Relaxed structures from a DFT study of Cr on Si's site in Si3N4 (P63/m)

They can include metastable forms and reference structures, such as a clean host or a free molecule. Learned potentials proposed many of the starting structures, and made any amorphous part.

A periodic cell (CrN96Si71, net moment 2 μB), relaxed in HSE06:
168
Lattice="0 -13.173 0 11.4082 -6.5865 0 -3.8027 6.5865 11.6245" pbc="T T T"
N 8.626 -15.349 0.729
Si 5.393 -14.691 0.728
Si 10.028 -14.328 0.728
N 5.209 -12.965 0.725
N 1.376 -11.193 0.726
N 8.975 -11.205 0.729
Si -0.214 -10.501 0.719
Si 7.394 -10.493 0.732
N -0.005 -8.788 0.724
N 4.822 -8.758 0.729
N 7.609 -8.779 0.731
Si 1.585 -8.116 0.732
Si 9.201 -8.106 0.724
Si 6.227 -7.74 0.731
N 1.376 -6.398 0.745
N 9.016 -6.382 0.722
N 5.184 -4.612 0.74
N 1.017 -2.177 0.727
N 3.801 -2.197 0.729
Si 2.419 -1.155 0.727
Si 3.592 -3.919 0.763
N 10.389 -17.59 2.167
Si 7.817 -15.848 2.18
N 6.231 -15.142 2.179
N 2.393 -13.378 2.177
N 9.996 -13.379 2.18
Si 5.183 -12.018 2.18
Si 2.213 -11.651 2.175
Si 9.816 -11.654 2.18
N 3.804 -10.977 2.177
N 6.585 -10.996 2.182
Si 4.014 -9.261 2.181
N 2.428 -8.56 2.183
N 10.034 -8.559 2.177
N 6.198 -6.791 2.184
Si 1.377 -5.437 2.19
Si 8.985 -5.435 2.175
Si 6.017 -5.066 2.19
N -0.001 -4.392 2.182
N 2.783 -4.42 2.21
N 7.608 -4.391 2.184
Si 0.211 -2.676 2.181
N 8.624 -15.349 3.633
Si 5.395 -14.695 3.633
Si 10.027 -14.328 3.632
N 5.211 -12.97 3.631
N 1.378 -11.201 3.625
N 8.979 -11.203 3.631
Si -0.21 -10.501 3.614
Si 7.394 -10.499 3.633
N -0.001 -8.784 3.627
N 4.821 -8.761 3.633
N 7.604 -8.784 3.635
Si 1.591 -8.109 3.636
Si 9.196 -8.11 3.629
Si 6.225 -7.741 3.635
N 1.405 -6.385 3.643
N 9.011 -6.386 3.624
N 5.18 -4.614 3.642
N 1.019 -2.174 3.632
N 3.803 -2.197 3.636
Si 2.423 -1.155 3.631
Si 3.593 -3.914 3.65
Si 5.183 -12.02 5.083
Si 2.215 -11.652 5.077
N 3.805 -10.977 5.08
N 6.586 -11.002 5.084
Si 4.014 -9.261 5.086
N 2.428 -8.556 5.089
N -1.411 -6.791 5.085
N 6.193 -6.792 5.088
Si 1.379 -5.432 5.092
Si 8.983 -5.437 5.077
Si -1.592 -5.065 5.083
Si 6.015 -5.067 5.092
N 0 -4.39 5.086
N 2.781 -4.411 5.098
N 7.606 -4.392 5.088
Si 0.211 -2.674 5.085
Si 7.817 -2.677 5.084
N -1.375 -1.974 5.082
N 6.233 -1.971 5.085
N 2.396 -0.205 5.081
N -1.019 2.166 5.055
N 8.623 -15.35 6.538
N 5.214 -12.968 6.537
N 1.381 -11.198 6.526
N 8.981 -11.194 6.533
Si -0.211 -10.506 6.502
Si 7.391 -10.501 6.536
N -0.002 -8.783 6.535
N 4.823 -8.763 6.537
N 7.6 -8.788 6.539
Si 1.59 -8.105 6.54
Si 9.191 -8.116 6.532
Si -1.384 -7.741 6.536
Si 6.225 -7.742 6.539
N 1.405 -6.379 6.546
N 8.982 -6.399 6.521
N 5.173 -4.618 6.542
Si 3.592 -3.906 6.544
N 1.019 -2.171 6.536
N 3.807 -2.192 6.538
Si 5.399 -1.519 6.539
Si 2.425 -1.154 6.535
N -1.058 2.14 7.894
Si 5.184 -12.019 7.989
N 3.807 -10.976 7.982
N 6.588 -11.002 7.99
Si 4.018 -9.262 7.99
N 2.437 -8.545 7.991
N -1.43 -6.778 7.983
N 6.191 -6.794 7.993
Si 1.383 -5.417 7.991
Si -1.593 -5.051 7.986
Si 6 -5.07 7.996
N 0 -4.382 7.991
N 2.781 -4.396 7.994
N 7.589 -4.396 7.995
Si 0.211 -2.665 7.991
Si 7.818 -2.685 7.988
N -1.377 -1.966 7.989
N 6.237 -1.967 7.993
N 2.397 -0.206 7.986
Si -2.45 1.137 7.974
Si 2.215 1.519 7.98
Si 7.394 -10.497 9.441
N 4.822 -8.765 9.445
N 7.604 -8.781 9.444
N 0.012 -8.682 9.444
Si 1.629 -8.07 9.446
Si -1.409 -7.7 9.444
Si 6.223 -7.742 9.446
N 1.437 -6.353 9.447
N -2.426 -4.607 9.442
N 5.164 -4.621 9.448
Si 3.586 -3.903 9.449
N 1.018 -2.166 9.445
N 3.804 -2.19 9.446
Si -2.213 -1.518 9.445
Si 5.396 -1.518 9.444
Si 2.424 -1.147 9.445
N -2.403 0.207 9.445
N 5.21 0.206 9.442
N 1.409 1.959 9.445
Cr -0.258 2.721 9.445
N -2.764 4.388 9.444
Si 5.184 -12.019 10.895
N 3.807 -10.976 10.906
N 6.588 -11.002 10.891
Si 4.018 -9.262 10.901
N 2.437 -8.545 10.901
N -1.43 -6.778 10.904
N 6.191 -6.794 10.899
Si 1.384 -5.417 10.904
Si -1.592 -5.051 10.898
Si 6 -5.07 10.899
N 0 -4.382 10.898
N 2.782 -4.396 10.905
N 7.588 -4.396 10.898
Si 0.211 -2.665 10.899
Si 7.817 -2.685 10.901
N -1.377 -1.966 10.9
N 6.237 -1.968 10.894
N 2.397 -0.206 10.904
Si -2.45 1.137 10.917
Si 2.215 1.519 10.91
N -1.058 2.14 10.995

A periodic cell (CrN96Si71, charge +1, net moment 1 μB), relaxed in HSE06:
168
Lattice="0 -13.173 0 11.4082 -6.5865 0 -3.8027 6.5865 11.6245" pbc="T T T"
N 8.628 -15.35 0.724
Si 5.447 -14.668 0.725
Cr 2.434 -14.293 0.727
Si 10.029 -14.325 0.723
N 5.196 -12.961 0.726
N 1.368 -11.207 0.727
N 8.982 -11.2 0.725
Si -0.225 -10.494 0.726
Si 7.398 -10.496 0.726
N -0.001 -8.782 0.727
N 4.824 -8.757 0.729
N 7.607 -8.782 0.727
Si 1.59 -8.108 0.728
Si 9.196 -8.106 0.727
Si 6.23 -7.739 0.73
N 1.412 -6.381 0.727
N 9.017 -6.383 0.727
N 5.18 -4.623 0.728
Si 3.591 -3.957 0.728
N 0.993 -2.176 0.727
N 3.829 -2.201 0.726
N 10.387 -17.584 2.181
Si 7.828 -15.854 2.178
N 6.241 -15.137 2.18
N 2.395 -13.361 2.228
N 10.001 -13.376 2.175
Si 5.19 -12.009 2.184
Si 9.812 -11.654 2.178
Si 2.209 -11.597 2.189
N 3.807 -10.971 2.176
N 6.591 -10.998 2.178
Si 4.018 -9.249 2.182
N 2.424 -8.565 2.18
N 10.031 -8.552 2.184
N 6.2 -6.793 2.183
Si 1.378 -5.437 2.182
Si 8.986 -5.436 2.181
Si 6.02 -5.071 2.184
N 0.001 -4.39 2.18
N 2.782 -4.41 2.181
N 7.607 -4.392 2.178
Si 0.192 -2.681 2.207
N 8.628 -15.35 3.629
Si 5.403 -14.689 3.634
Si 10.028 -14.325 3.626
N 5.2 -12.967 3.629
N 1.367 -11.202 3.639
N 8.981 -11.2 3.63
Si -0.223 -10.493 3.637
Si 7.396 -10.497 3.634
N -0.001 -8.781 3.632
N 4.822 -8.76 3.634
N 7.605 -8.783 3.634
Si 1.591 -8.108 3.635
Si 9.193 -8.104 3.64
Si 6.226 -7.74 3.637
N 1.411 -6.382 3.633
N 9.014 -6.381 3.635
N 5.181 -4.618 3.632
Si 3.598 -3.923 3.636
N 1.017 -2.172 3.643
N 3.81 -2.201 3.616
Si 2.429 -1.178 3.682
Si 5.181 -12.017 5.087
Si 2.211 -11.652 5.094
N 3.8 -10.977 5.082
N 6.585 -11 5.083
Si 4.013 -9.26 5.087
N 2.427 -8.559 5.086
N -1.408 -6.789 5.076
N 6.197 -6.792 5.087
Si 1.38 -5.432 5.086
Si 8.984 -5.433 5.089
Si -1.593 -5.065 5.082
Si 6.015 -5.068 5.089
N 0 -4.39 5.086
N 2.784 -4.41 5.085
N 7.605 -4.391 5.085
Si 0.205 -2.675 5.101
Si 7.818 -2.677 5.08
N -1.376 -1.97 5.09
N 6.232 -1.968 5.083
N 2.396 -0.207 5.105
N -1.022 2.176 5.089
N 8.625 -15.348 6.531
N 5.208 -12.968 6.537
N 1.372 -11.205 6.543
N 8.978 -11.204 6.535
Si -0.212 -10.499 6.54
Si 7.392 -10.498 6.536
N 0 -8.783 6.542
N 4.822 -8.762 6.538
N 7.604 -8.783 6.54
Si 1.592 -8.106 6.538
Si 9.194 -8.107 6.543
Si -1.38 -7.743 6.52
Si 6.225 -7.741 6.539
N 1.408 -6.381 6.538
N 9.015 -6.381 6.542
N 5.178 -4.616 6.539
Si 3.592 -3.914 6.54
N 1.019 -2.176 6.548
N 3.802 -2.198 6.535
Si 5.393 -1.519 6.536
Si 2.422 -1.157 6.557
Si 5.181 -12.019 7.99
N 3.802 -10.977 7.991
N 6.583 -10.998 7.989
Si 4.016 -9.262 7.99
N 2.43 -8.555 7.992
N -1.406 -6.793 7.973
N 6.197 -6.791 7.991
Si 1.379 -5.43 7.989
Si -1.593 -5.065 7.983
Si 6.014 -5.067 7.991
N -0.003 -4.391 7.997
N 2.783 -4.413 7.993
N 7.606 -4.39 7.993
Si 0.209 -2.674 7.998
Si 7.811 -2.676 7.977
N -1.377 -1.972 7.995
N 6.23 -1.969 7.988
N 2.395 -0.204 8.002
Si -2.423 1.154 7.992
Si 2.213 1.52 7.994
N -1.019 2.178 7.996
Si 7.383 -10.493 9.44
N 4.825 -8.763 9.443
N 7.604 -8.781 9.446
Si 1.6 -8.103 9.441
Si -1.374 -7.765 9.395
Si 6.225 -7.739 9.442
N 1.398 -6.38 9.447
N -2.436 -4.615 9.439
N 5.179 -4.615 9.444
Si 3.594 -3.912 9.442
N 1.019 -2.174 9.449
N 3.802 -2.196 9.444
Si -2.213 -1.521 9.445
Si 5.39 -1.517 9.438
N -2.392 0.205 9.447
N 5.211 0.206 9.443
N 1.378 1.969 9.449
Si -0.206 2.664 9.444
N -2.786 4.415 9.435
N 0.008 -8.787 9.461
Si 2.424 -1.155 9.451
Si 5.183 -12.022 10.897
N 3.804 -10.979 10.899
N 6.584 -10.998 10.897
Si 4.026 -9.267 10.894
N 2.439 -8.55 10.895
N -1.408 -6.775 10.85
N 6.198 -6.79 10.896
Si 1.388 -5.423 10.892
Si 6.01 -5.068 10.896
Si -1.594 -5.011 10.889
N 0.004 -4.385 10.903
N 2.788 -4.412 10.898
N 7.606 -4.39 10.898
Si 0.215 -2.663 10.901
Si 7.797 -2.681 10.872
N -1.378 -1.978 10.9
N 6.229 -1.965 10.894
N 2.397 -0.206 10.902
Si -2.425 1.149 10.897
Si 2.217 1.516 10.897
N -1.021 2.176 10.899

A periodic cell (CrN96Si71, charge -2, net moment 4 μB), relaxed in HSE06:
168
Lattice="0 -13.173 0 11.4082 -6.5865 0 -3.8027 6.5865 11.6245" pbc="T T T"
N 8.641 -15.377 0.721
Si 5.42 -14.714 0.724
Cr 2.446 -14.278 0.725
Si 10.023 -14.338 0.719
N 5.227 -12.97 0.727
N 1.404 -11.167 0.728
N 8.978 -11.208 0.722
Si -0.184 -10.503 0.727
Si 7.393 -10.502 0.725
N 0.002 -8.779 0.724
N 7.616 -8.787 0.731
N 4.827 -8.702 0.732
Si 1.589 -8.097 0.729
Si 9.219 -8.125 0.727
Si 6.255 -7.732 0.734
N 1.389 -6.378 0.727
N 9.041 -6.391 0.726
N 5.192 -4.721 0.73
Si 3.626 -3.938 0.727
N 0.906 -2.314 0.728
N 3.957 -2.32 0.723
N 10.405 -17.586 2.184
Si 7.83 -15.857 2.18
N 6.28 -15.117 2.192
N 9.968 -13.389 2.166
Si 5.161 -12.016 2.175
Si 9.808 -11.663 2.18
Si 2.233 -11.6 2.222
N 6.583 -10.993 2.178
N 3.83 -10.917 2.176
Si 4.027 -9.222 2.178
N 10.013 -8.58 2.201
N 2.434 -8.53 2.181
N 6.243 -6.802 2.2
Si 1.378 -5.433 2.186
Si 9.006 -5.438 2.18
Si 6.029 -5.083 2.183
N -0.018 -4.429 2.233
N 2.796 -4.447 2.183
N 7.621 -4.401 2.18
Si 0.206 -2.701 2.178
N 2.453 -13.216 2.419
N 8.639 -15.37 3.635
Si 5.394 -14.688 3.622
Si 10.017 -14.322 3.619
N 5.242 -12.958 3.637
N 8.967 -11.211 3.631
Si -0.211 -10.473 3.644
Si 7.388 -10.502 3.63
N -0.01 -8.76 3.624
N 4.822 -8.736 3.642
Si 1.59 -8.106 3.637
Si 9.198 -8.114 3.641
Si 6.238 -7.742 3.647
N 1.407 -6.385 3.642
N 9.024 -6.384 3.638
N 5.182 -4.617 3.627
Si 3.59 -3.897 3.619
N 1.018 -2.19 3.647
N 1.387 -11.089 3.674
N 7.606 -8.788 3.657
N 3.805 -2.187 3.66
Si 2.413 -1.125 3.653
Si 5.184 -12.018 5.083
Si 2.204 -11.656 5.091
N 3.803 -10.978 5.09
N 6.58 -10.987 5.089
Si 4.011 -9.262 5.083
N 2.434 -8.545 5.09
N -1.424 -6.788 5.062
N 6.202 -6.787 5.095
Si 1.381 -5.429 5.087
Si 8.988 -5.43 5.086
Si -1.595 -5.063 5.082
Si 6.01 -5.062 5.082
N -0.003 -4.393 5.104
N 2.787 -4.412 5.082
N 7.603 -4.396 5.079
Si 0.217 -2.675 5.091
Si 7.813 -2.681 5.08
N -1.375 -1.972 5.097
N 6.232 -1.97 5.082
N 2.367 -0.205 5.15
N -1.021 2.179 5.092
N 8.624 -15.362 6.524
N 5.22 -12.967 6.538
N 8.978 -11.191 6.528
Si -0.209 -10.494 6.546
Si 7.396 -10.493 6.537
N -0.002 -8.778 6.517
N 4.823 -8.762 6.536
N 7.605 -8.775 6.549
Si 1.59 -8.104 6.54
Si 9.201 -8.104 6.544
Si -1.391 -7.742 6.509
Si 6.223 -7.738 6.542
N 1.411 -6.379 6.54
N 9.017 -6.379 6.539
N 5.173 -4.612 6.534
Si 3.585 -3.905 6.534
N 3.8 -2.192 6.55
Si 5.393 -1.522 6.532
N 1.377 -11.191 6.555
N 1.018 -2.187 6.557
Si 2.413 -1.154 6.565
N -1.437 -6.794 7.926
Si 5.186 -12.018 7.99
N 3.804 -10.979 7.99
N 6.582 -10.989 7.988
Si 4.012 -9.263 7.987
N 2.433 -8.552 7.989
N 6.184 -6.785 7.989
Si 1.378 -5.433 7.995
Si -1.6 -5.072 7.991
Si 6.011 -5.059 7.987
N -0.003 -4.396 8.001
N 2.778 -4.405 7.985
N 7.603 -4.392 7.971
Si 0.208 -2.681 8.004
Si 7.822 -2.673 7.99
N -1.37 -1.959 7.994
N 6.229 -1.975 7.981
N 2.399 -0.2 8.012
Si -2.42 1.16 7.993
Si 2.209 1.523 8.002
N -1.014 2.175 7.998
Si 7.393 -10.472 9.436
N 0.004 -8.774 9.413
N 4.837 -8.779 9.431
N 7.596 -8.758 9.447
Si -1.388 -7.713 9.423
Si 6.216 -7.733 9.441
N 1.44 -6.373 9.441
N 5.164 -4.626 9.436
N -2.419 -4.504 9.407
Si 3.583 -3.917 9.444
N 1.019 -2.153 9.446
N 3.802 -2.203 9.432
Si -2.212 -1.518 9.445
Si 5.394 -1.528 9.437
Si 2.434 -1.157 9.45
N -2.397 0.202 9.436
N 5.223 0.202 9.439
N -2.785 4.397 9.433
Si 1.593 -8.101 9.451
N 1.382 1.972 9.458
Si -0.21 2.689 9.461
N -1.346 -6.629 10.656
N 7.588 -4.428 10.843
Si 5.203 -12.025 10.897
N 3.819 -10.987 10.893
N 6.602 -10.997 10.894
Si 4.028 -9.27 10.888
N 2.478 -8.53 10.88
N 6.166 -6.801 10.896
Si 1.358 -5.43 10.902
Si 6.006 -5.075 10.89
Si -1.57 -5.014 10.859
N 2.78 -4.408 10.898
N 0.027 -4.331 10.91
Si 7.812 -2.7 10.901
Si 0.224 -2.636 10.909
N 6.21 -1.993 10.878
N -1.369 -1.943 10.901
N 2.44 -0.215 10.895
Si -2.425 1.154 10.893
Si 2.227 1.503 10.902
N -1.007 2.14 10.896

A periodic cell (CrN96Si71, charge -1, net moment 3 μB), relaxed in HSE06:
168
Lattice="0 -13.173 0 11.4082 -6.5865 0 -3.8027 6.5865 11.6245" pbc="T T T"
N 8.624 -15.35 0.729
Si 5.388 -14.696 0.723
Si 10.026 -14.33 0.728
N 5.211 -12.964 0.724
N 1.381 -11.185 0.723
N 8.969 -11.208 0.732
Si -0.213 -10.505 0.708
Si 7.393 -10.491 0.736
N -0.01 -8.794 0.718
N 4.823 -8.756 0.731
N 7.611 -8.78 0.738
Si 1.578 -8.117 0.737
Si 9.204 -8.107 0.721
Si 6.23 -7.739 0.734
N 9.019 -6.384 0.717
N 5.187 -4.609 0.749
N 1.007 -2.164 0.73
Si 2.419 -1.154 0.721
N 1.344 -6.412 0.766
Si 3.585 -3.918 0.786
N 3.799 -2.192 0.757
N 10.392 -17.596 2.151
Si 7.816 -15.848 2.18
N 6.232 -15.141 2.179
N 2.392 -13.376 2.177
N 9.99 -13.379 2.18
Si 5.184 -12.021 2.177
Si 2.217 -11.651 2.171
Si 9.819 -11.654 2.179
N 3.808 -10.977 2.174
N 6.584 -10.996 2.185
Si 4.014 -9.26 2.181
N 2.428 -8.56 2.186
N 10.032 -8.562 2.177
N 6.2 -6.792 2.189
Si 1.384 -5.436 2.199
Si 8.986 -5.436 2.169
Si 6.017 -5.064 2.191
N 0.001 -4.391 2.186
N 7.611 -4.392 2.189
Si 0.212 -2.675 2.179
N 2.791 -4.425 2.25
N 8.624 -15.347 3.632
Si 5.395 -14.697 3.632
Si 10.028 -14.329 3.632
N 5.212 -12.971 3.629
N 1.386 -11.197 3.617
N 8.981 -11.201 3.63
Si -0.205 -10.503 3.594
Si 7.394 -10.5 3.634
N 0 -8.784 3.612
N 4.821 -8.762 3.635
N 7.603 -8.785 3.638
Si 1.59 -8.108 3.639
Si 9.194 -8.11 3.627
Si 6.224 -7.741 3.639
N 9.008 -6.389 3.616
N 1.017 -2.17 3.633
N 3.804 -2.198 3.648
Si 2.425 -1.154 3.629
N 1.401 -6.386 3.653
N 5.188 -4.612 3.652
Si 3.598 -3.916 3.671
N -1.01 2.161 5.015
Si 5.182 -12.022 5.081
Si 2.213 -11.651 5.077
N 3.807 -10.978 5.073
N 6.588 -11.007 5.082
Si 4.012 -9.261 5.088
N 2.429 -8.554 5.091
N -1.415 -6.789 5.082
N 6.189 -6.794 5.091
Si 1.38 -5.434 5.101
Si 8.992 -5.437 5.07
Si -1.59 -5.064 5.082
Si 6.021 -5.067 5.099
N 0.001 -4.389 5.087
N 2.781 -4.411 5.114
N 7.611 -4.392 5.09
Si 0.212 -2.673 5.084
Si 7.82 -2.676 5.085
N -1.377 -1.977 5.08
N 6.233 -1.972 5.084
N 2.399 -0.204 5.079
N 8.614 -15.337 6.535
N 5.218 -12.969 6.534
N 1.384 -11.195 6.519
N 8.983 -11.187 6.529
Si -0.218 -10.504 6.479
Si 7.39 -10.505 6.535
N -0.004 -8.777 6.505
N 4.822 -8.765 6.538
N 7.594 -8.795 6.539
Si 1.585 -8.109 6.548
Si 9.183 -8.119 6.529
Si -1.384 -7.74 6.539
Si 6.222 -7.744 6.542
N 8.951 -6.414 6.503
N 5.17 -4.621 6.545
N 1.019 -2.168 6.535
N 3.81 -2.193 6.538
Si 5.403 -1.52 6.54
Si 2.428 -1.153 6.534
N 1.405 -6.378 6.553
Si 3.592 -3.905 6.553
N -1.112 2.153 7.778
Si -2.448 1.148 7.947
Si 5.18 -12.017 7.987
N 3.809 -10.977 7.973
N 6.591 -11.004 7.989
Si 4.008 -9.263 7.991
N 2.435 -8.543 7.994
N -1.447 -6.771 7.98
N 6.182 -6.797 7.995
Si 1.383 -5.418 7.999
Si -1.594 -5.051 7.984
Si 5.994 -5.072 8.001
N -0.001 -4.378 7.99
N 2.777 -4.387 7.999
N 7.573 -4.399 7.995
Si 0.209 -2.66 7.991
Si 7.825 -2.692 7.99
N -1.378 -1.957 7.988
N 6.239 -1.969 7.994
N 2.409 -0.209 7.98
Si 2.205 1.522 7.99
Si 7.397 -10.49 9.436
N 4.823 -8.772 9.446
N 7.608 -8.772 9.442
N 0.006 -8.658 9.443
Si 1.586 -8.085 9.447
Si -1.381 -7.712 9.443
Si 6.217 -7.745 9.447
N -2.422 -4.595 9.439
N 1.016 -2.158 9.445
N 3.804 -2.188 9.449
Si -2.209 -1.495 9.445
Si 5.398 -1.519 9.443
Si 2.425 -1.138 9.446
N -2.388 0.231 9.446
N 5.211 0.206 9.439
N 1.422 1.92 9.446
Cr -0.32 2.649 9.445
N -2.76 4.381 9.445
N 1.448 -6.346 9.45
N 5.152 -4.627 9.45
Si 3.581 -3.899 9.454
Si 5.181 -12.017 10.891
N 3.809 -10.977 10.915
N 6.592 -11.005 10.882
Si 4.008 -9.263 10.901
N 2.435 -8.543 10.9
N -1.445 -6.771 10.905
N 6.182 -6.796 10.899
Si 1.384 -5.418 10.901
Si -1.593 -5.051 10.895
Si 5.993 -5.072 10.9
N 0 -4.378 10.898
N 2.777 -4.387 10.911
N 7.572 -4.399 10.902
Si 0.209 -2.661 10.899
Si 7.824 -2.692 10.899
N -1.377 -1.956 10.902
N 6.237 -1.97 10.893
N 2.408 -0.209 10.913
Si -2.449 1.148 10.946
Si 2.205 1.522 10.902
N -1.112 2.152 11.112

A periodic cell (CrN96Si71, charge +1, net moment 1 μB), relaxed in HSE06:
168
Lattice="0 -13.173 0 11.4082 -6.5865 0 -3.8027 6.5865 11.6245" pbc="T T T"
N 8.623 -15.345 0.726
Si 5.401 -14.681 0.729
Si 10.028 -14.327 0.728
N 5.211 -12.962 0.726
N 1.373 -11.198 0.723
N 8.978 -11.202 0.728
Si -0.214 -10.497 0.72
Si 7.393 -10.496 0.73
N -0.001 -8.782 0.725
N 4.821 -8.761 0.729
N 7.606 -8.781 0.727
Si 1.593 -8.118 0.73
Si 9.195 -8.105 0.727
Si 6.224 -7.745 0.733
N 1.412 -6.387 0.732
N 9.011 -6.38 0.723
N 5.175 -4.618 0.736
N 1.024 -2.185 0.722
N 3.803 -2.185 0.709
Si 2.414 -1.148 0.727
Si 3.608 -3.893 0.775
N 10.386 -17.583 2.169
Si 7.816 -15.847 2.18
N 6.229 -15.142 2.178
N 2.39 -13.377 2.176
N 10.001 -13.377 2.179
Si 5.184 -12.015 2.182
Si 9.815 -11.652 2.18
Si 2.212 -11.65 2.174
N 3.802 -10.977 2.178
N 6.585 -10.995 2.181
Si 4.015 -9.261 2.182
N 2.428 -8.558 2.182
N 10.036 -8.555 2.176
N 6.196 -6.792 2.183
Si 1.379 -5.431 2.188
Si 8.985 -5.432 2.176
Si 6.017 -5.07 2.194
N 0.001 -4.392 2.175
N 2.783 -4.407 2.198
N 7.604 -4.39 2.179
Si 0.21 -2.676 2.18
N 8.624 -15.349 3.632
Si 5.396 -14.69 3.633
Si 10.026 -14.326 3.631
N 5.21 -12.966 3.632
N 1.373 -11.201 3.625
N 8.98 -11.201 3.631
Si -0.211 -10.495 3.613
Si 7.394 -10.497 3.633
N 0 -8.78 3.636
N 4.821 -8.76 3.635
N 7.606 -8.781 3.633
Si 1.592 -8.106 3.634
Si 9.198 -8.108 3.63
Si 6.226 -7.742 3.636
N 1.411 -6.381 3.636
N 9.016 -6.381 3.628
N 5.178 -4.615 3.641
N 1.021 -2.177 3.63
N 3.804 -2.194 3.628
Si 2.421 -1.155 3.629
Si 3.593 -3.909 3.651
Si 5.183 -12.017 5.084
Si 2.214 -11.655 5.071
N 3.801 -10.976 5.087
N 6.585 -10.996 5.084
Si 4.014 -9.26 5.086
N 2.426 -8.557 5.089
N -1.412 -6.79 5.085
N 6.199 -6.791 5.089
Si 1.38 -5.429 5.087
Si 8.985 -5.432 5.077
Si -1.593 -5.062 5.083
Si 6.014 -5.067 5.092
N -0.001 -4.391 5.085
N 2.782 -4.409 5.095
N 7.606 -4.392 5.09
Si 0.212 -2.675 5.083
Si 7.816 -2.676 5.082
N -1.373 -1.971 5.082
N 6.233 -1.969 5.086
N 2.393 -0.205 5.081
N -1.02 2.18 5.067
N 8.629 -15.357 6.54
N 5.209 -12.966 6.537
N 1.372 -11.205 6.529
N 8.979 -11.198 6.536
Si -0.195 -10.479 6.489
Si 7.391 -10.498 6.535
N 4.821 -8.759 6.54
N 7.605 -8.782 6.54
Si 1.598 -8.095 6.538
Si 9.198 -8.118 6.534
Si -1.389 -7.734 6.534
Si 6.226 -7.741 6.539
N 1.408 -6.377 6.542
N 9.017 -6.387 6.532
N 5.175 -4.615 6.542
Si 3.59 -3.909 6.544
N 1.019 -2.175 6.536
N 3.803 -2.194 6.537
Si 5.393 -1.517 6.535
Si 2.421 -1.158 6.532
N 0 -8.772 6.555
N -1.035 2.169 7.944
Si 5.186 -12.02 7.989
N 3.801 -10.976 7.992
N 6.584 -10.995 7.989
Si 4.019 -9.26 7.991
N 2.428 -8.558 7.992
N -1.421 -6.784 7.988
N 6.205 -6.79 7.994
Si 1.381 -5.423 7.991
Si -1.593 -5.052 7.987
Si 6.001 -5.067 7.995
N 0 -4.388 7.992
N 2.782 -4.406 7.996
N 7.598 -4.389 7.996
Si 0.214 -2.672 7.99
Si 7.805 -2.672 7.985
N -1.374 -1.971 7.99
N 6.229 -1.965 7.991
N 2.39 -0.208 7.987
Si -2.47 1.127 7.982
Si 2.225 1.508 7.965
Si 7.391 -10.497 9.441
N -0.009 -8.755 9.444
N 4.82 -8.758 9.445
N 7.605 -8.781 9.444
Si 1.63 -8.083 9.446
Si -1.429 -7.706 9.443
Si 6.226 -7.741 9.446
N 1.413 -6.374 9.446
N -2.43 -4.611 9.442
N 5.171 -4.616 9.447
Si 3.587 -3.907 9.448
N 1.018 -2.171 9.445
N 3.802 -2.192 9.445
Si -2.209 -1.533 9.444
Si 5.39 -1.517 9.443
Si 2.422 -1.155 9.445
N -2.387 0.203 9.445
N 5.208 0.207 9.442
N 1.388 1.949 9.445
Cr -0.247 2.669 9.444
N -2.782 4.396 9.444
Si 5.186 -12.02 10.895
N 3.801 -10.976 10.897
N 6.583 -10.996 10.892
Si 4.019 -9.26 10.9
N 2.428 -8.557 10.899
N -1.421 -6.785 10.898
N 6.205 -6.79 10.898
Si 1.381 -5.423 10.902
Si -1.593 -5.052 10.896
Si 6 -5.067 10.9
N 0 -4.388 10.895
N 2.783 -4.406 10.9
N 7.597 -4.389 10.894
Si 0.214 -2.672 10.899
Si 7.804 -2.672 10.902
N -1.374 -1.971 10.899
N 6.229 -1.965 10.896
N 2.39 -0.208 10.902
Si -2.47 1.127 10.907
Si 2.225 1.508 10.924
N -1.035 2.17 10.945
